Relaxed structures: Fd-3m Ca2Ta2O7(110) on Fm-3m CaF2(110)

1 cell of Ca2Ta2O7(110) on 4 of CaF2(110), with [1-10] along [1-10]; the film is strained by +4.2% and +4.2% in the plane and −2.0% along its normal. The learned potential PET-MAD placed the film on the substrate, for up to three pairs of terminations. DFT then relaxed up to 6 Å on each side of the interface, with the rest of the substrate held and the rest of the film rigid, and the same atoms of each slab alone.

The interface (60 Ca, 80 F, 70 O and 20 Ta atoms), relaxed in r2SCAN+rVV10:
230
Lattice="7.6747 0 0 0 10.8537 0 0 0 51.2" pbc="T T F"
F 0.003 1.426 6.757
F 3.84 1.426 6.757
F 0.003 4 6.765
F 3.841 4 6.765
F 0.003 6.853 6.757
F 3.84 6.853 6.757
F 0.003 9.427 6.765
F 3.841 9.427 6.765
Ca 1.921 2.713 6.945
Ca 5.759 2.713 6.945
Ca 1.921 8.14 6.945
Ca 5.759 8.14 6.945
Ca 0.001 0 8.616
Ca 3.839 0 8.616
Ca 0.001 5.427 8.616
Ca 3.839 5.427 8.616
F 1.921 1.349 8.719
F 5.758 1.349 8.719
F 1.921 4.078 8.721
F 5.758 4.078 8.721
F 1.921 6.775 8.719
F 5.758 6.775 8.719
F 1.921 9.505 8.721
F 5.758 9.505 8.721
F 0.001 1.355 10.603
F 3.839 1.355 10.603
Ca 1.919 2.713 10.638
Ca 5.757 2.713 10.638
F 0.001 4.071 10.604
F 3.839 4.071 10.604
F 0.001 6.782 10.603
F 3.839 6.782 10.603
Ca 1.919 8.14 10.638
Ca 5.757 8.14 10.638
F 0.001 9.498 10.604
F 3.839 9.498 10.604
Ca 0 0 12.533
Ca 3.837 0 12.533
F 1.919 1.357 12.533
F 5.756 1.357 12.533
F 1.919 4.07 12.533
F 5.756 4.07 12.533
Ca 0 5.427 12.533
Ca 3.837 5.427 12.533
F 1.919 6.784 12.533
F 5.756 6.784 12.533
F 1.919 9.497 12.533
F 5.756 9.497 12.533
F 0 1.357 14.451
F 3.837 1.357 14.451
Ca 1.919 2.713 14.451
Ca 5.756 2.713 14.451
F 0 4.07 14.451
F 3.837 4.07 14.451
F 0 6.784 14.451
F 3.837 6.784 14.451
Ca 1.919 8.14 14.451
Ca 5.756 8.14 14.451
F 0 9.497 14.451
F 3.837 9.497 14.451
Ca 0 0 16.37
Ca 3.837 0 16.37
F 1.919 1.357 16.37
F 5.756 1.357 16.37
F 1.919 4.07 16.37
F 5.756 4.07 16.37
Ca 0 5.427 16.37
Ca 3.837 5.427 16.37
F 1.919 6.784 16.37
F 5.756 6.784 16.37
F 1.919 9.497 16.37
F 5.756 9.497 16.37
F 0 1.357 18.289
F 3.837 1.357 18.289
Ca 1.919 2.713 18.289
Ca 5.756 2.713 18.289
F 0 4.07 18.289
F 3.837 4.07 18.289
F 0 6.784 18.289
F 3.837 6.784 18.289
Ca 1.919 8.14 18.289
Ca 5.756 8.14 18.289
F 0 9.497 18.289
F 3.837 9.497 18.289
F 1.918 1.345 20.24
F 5.756 1.33 20.17
F 1.919 4.07 20.183
F 5.756 4.089 20.168
Ca 0.012 5.462 20.186
Ca 3.825 5.462 20.186
F 1.919 6.798 20.214
F 5.756 6.796 20.215
F 1.919 9.487 20.221
F 5.756 9.49 20.237
Ca 0.008 10.816 20.212
Ca 3.829 10.816 20.212
Ca 5.755 2.717 21.97
Ca 1.918 2.711 22.131
F 0.034 4.056 22.053
F 3.802 4.056 22.054
F 0.001 6.8 22.102
F 3.835 6.8 22.102
F 3.878 1.348 22.16
F 7.633 1.348 22.161
Ca 5.756 8.153 22.237
F 0.024 9.501 22.154
F 3.813 9.501 22.154
Ca 1.918 8.138 22.254
F 5.755 4.015 23.784
Ca 3.839 5.397 23.932
Ca 7.671 5.397 23.931
Ca 0.026 0.016 24.04
Ca 3.81 0.017 24.039
F 1.918 6.654 24.033
F 5.756 6.664 24.007
F 5.756 9.724 24.011
F 1.918 1.396 24.105
F 5.755 1.617 24.146
F 1.917 4.033 24.065
F 1.918 9.605 24.124
Ta 5.754 2.893 25.758
O 4.239 3.951 25.779
O 7.269 3.953 25.779
Ca 1.916 2.76 26.049
O 4.161 1.101 26.178
O 7.351 1.103 26.178
O 1.916 7.123 27.615
O 1.92 0.755 27.733
O 5.753 2.917 27.674
O 1.915 4.048 27.801
Ca 0.061 5.477 27.776
Ca 3.763 5.481 27.781
Ta 3.899 0.276 27.87
Ta 7.625 0.283 27.871
O 5.751 6.452 27.916
O 5.758 10.44 27.898
O 0.499 9.443 28.679
O 3.334 9.443 28.676
Ta 1.92 8.091 29.154
O 4.167 1.466 29.261
O 7.346 1.471 29.261
Ca 5.787 8.208 29.257
Ca 1.945 2.763 29.592
Ta 5.757 2.956 29.552
O 4.332 4.186 29.854
O 7.169 4.192 29.852
O 0.459 6.848 29.86
O 3.37 6.848 29.866
O 1.92 8.866 31.185
O 5.755 9.6 31.208
O 5.757 2.064 31.253
O 1.906 4.816 31.264
Ta 0.129 5.559 31.27
Ta 3.95 5.645 31.271
O 5.757 6.23 31.297
Ca 0.017 0.043 31.364
Ca 3.81 0.028 31.36
O 1.919 1.349 31.358
O 4.321 4.193 32.613
O 7.188 4.193 32.611
O 0.485 6.909 32.611
O 3.352 6.908 32.615
Ca 1.921 2.835 33.037
Ta 5.754 2.84 33.036
Ta 1.917 8.261 33.036
Ca 5.754 8.27 33.038
O 4.322 1.481 33.456
O 7.189 1.481 33.455
O 0.485 9.622 33.456
O 3.351 9.621 33.456
Ta 0 0.126 34.836
Ta 3.837 0.123 34.837
O 1.917 0.821 34.84
O 5.757 3.573 34.839
O 1.92 4.224 34.839
Ca 7.672 5.549 34.837
Ca 3.84 5.55 34.841
O 5.757 6.879 34.839
O 1.915 7.531 34.838
O 5.756 10.281 34.835
O 4.322 1.482 36.218
O 7.189 1.482 36.221
O 0.483 9.62 36.219
O 3.351 9.62 36.217
Ca 1.917 2.843 36.644
Ta 5.755 2.835 36.642
Ta 1.916 8.267 36.642
Ca 5.758 8.262 36.643
O 4.322 4.195 37.062
O 7.189 4.194 37.062
O 0.485 6.907 37.062
O 3.352 6.908 37.061
Ca 0.003 0.123 38.447
Ca 3.834 0.122 38.443
O 1.919 1.452 38.445
O 5.752 2.104 38.444
O 1.918 4.854 38.441
Ta 3.837 5.553 38.442
Ta 7.674 5.55 38.443
O 5.755 6.248 38.446
O 1.92 8.999 38.445
O 5.757 9.651 38.445
O 0.46 6.838 39.821
O 3.373 6.841 39.82
O 4.302 4.17 39.853
O 7.207 4.17 39.85
Ca 1.919 2.875 40.164
Ta 5.754 2.971 40.175
Ca 5.758 8.21 40.342
O 4.226 1.521 40.549
O 7.282 1.517 40.548
Ta 1.917 8.124 40.463
O 0.491 9.457 40.913
O 3.332 9.461 40.914
O 5.751 10.338 41.706
O 5.756 6.519 41.79
Ta 3.917 0.226 41.857
Ta 7.605 0.228 41.859
Ca 0.052 5.585 41.988
Ca 3.78 5.596 41.991
O 1.914 7.199 42.04
O 1.914 0.715 42.082
O 5.765 3.316 42.062
O 1.925 4.092 42.058
O 4.356 1 43.485
O 7.135 0.991 43.485
Ca 1.944 2.764 43.736
Ta 5.764 2.629 43.832
O 4.258 3.474 44.432
O 7.266 3.471 44.437

The strained slab of Fd-3m Ca2Ta2O7(110) alone (20 Ca, 70 O and 20 Ta atoms), relaxed in r2SCAN+rVV10:
110
Lattice="7.6747 0 0 0 10.8537 0 0 0 33.6" pbc="T T F"
O 4.468 3.418 7.105
O 7.399 3.644 7.62
Ta 5.894 2.656 7.933
Ca 2.296 2.687 8.031
O 7.095 0.974 8.206
O 4.27 1.117 8.339
Ca 0.072 5.403 9.582
O 1.926 7.106 9.637
O 1.889 0.717 9.663
O 5.621 3.327 9.682
O 2.099 4.005 9.693
Ta 7.654 0.234 9.841
Ca 3.858 5.557 9.815
Ta 3.968 0.206 9.926
O 5.845 6.467 9.918
O 5.748 10.326 10.007
O 0.476 9.411 10.732
O 3.285 9.431 10.773
O 7.277 1.508 11.134
Ta 1.909 8.063 11.182
O 4.22 1.48 11.254
Ca 5.912 8.178 11.312
Ca 1.97 2.807 11.583
Ta 5.76 2.984 11.566
O 4.33 4.181 11.924
O 7.212 4.176 11.86
O 0.452 6.844 11.897
O 3.374 6.819 11.881
O 1.93 8.856 13.22
O 1.896 1.366 13.328
O 5.804 2.09 13.269
O 1.911 4.813 13.29
Ta 0.13 5.552 13.293
Ta 3.95 5.645 13.308
O 5.763 6.227 13.322
O 5.748 9.608 13.25
Ca 7.644 0.077 13.389
Ca 3.751 10.811 13.359
O 4.319 4.189 14.64
O 7.187 4.189 14.638
O 0.483 6.905 14.639
O 3.35 6.904 14.642
Ca 1.919 2.831 15.065
Ta 5.752 2.836 15.063
Ta 1.916 8.258 15.063
Ca 5.753 8.266 15.065
O 4.321 1.477 15.484
O 7.188 1.478 15.482
O 0.483 9.618 15.484
O 3.35 9.617 15.484
Ta 3.835 0.119 16.864
Ta 7.673 0.122 16.864
O 1.916 0.817 16.867
O 5.756 3.569 16.866
O 1.918 4.221 16.866
Ca 3.839 5.547 16.868
Ca 7.67 5.545 16.864
O 5.755 6.875 16.866
O 1.913 7.527 16.865
O 5.754 10.277 16.863
O 4.32 1.478 18.245
O 7.188 1.478 18.248
O 0.482 9.616 18.246
O 3.349 9.616 18.244
Ca 1.915 2.839 18.671
Ta 5.753 2.831 18.669
Ta 1.915 8.263 18.669
Ca 5.756 8.258 18.671
O 4.321 4.191 19.09
O 7.187 4.19 19.09
O 0.483 6.904 19.09
O 3.35 6.904 19.088
Ca 0.001 0.12 20.474
Ca 3.833 0.118 20.47
O 1.917 1.449 20.472
O 5.75 2.1 20.471
O 1.917 4.851 20.469
Ta 3.836 5.549 20.47
Ta 7.672 5.546 20.47
O 5.753 6.244 20.473
O 1.918 8.996 20.472
O 5.756 9.647 20.472
O 0.459 6.834 21.848
O 3.372 6.837 21.847
O 4.3 4.166 21.88
O 7.205 4.166 21.877
Ca 1.917 2.871 22.192
Ta 5.752 2.967 22.203
Ca 5.757 8.206 22.369
Ta 1.915 8.12 22.49
O 4.225 1.517 22.576
O 7.281 1.513 22.575
O 0.489 9.454 22.94
O 3.331 9.458 22.941
O 5.749 10.334 23.733
O 5.755 6.516 23.817
Ta 3.915 0.222 23.885
Ta 7.603 0.224 23.886
Ca 0.05 5.582 24.015
Ca 3.779 5.592 24.018
O 1.912 0.712 24.109
O 5.764 3.312 24.089
O 1.923 4.088 24.085
O 1.913 7.196 24.067
O 4.354 0.996 25.512
O 7.133 0.987 25.512
Ca 1.942 2.76 25.763
Ta 5.763 2.626 25.859
O 4.256 3.47 26.459
O 7.264 3.467 26.465
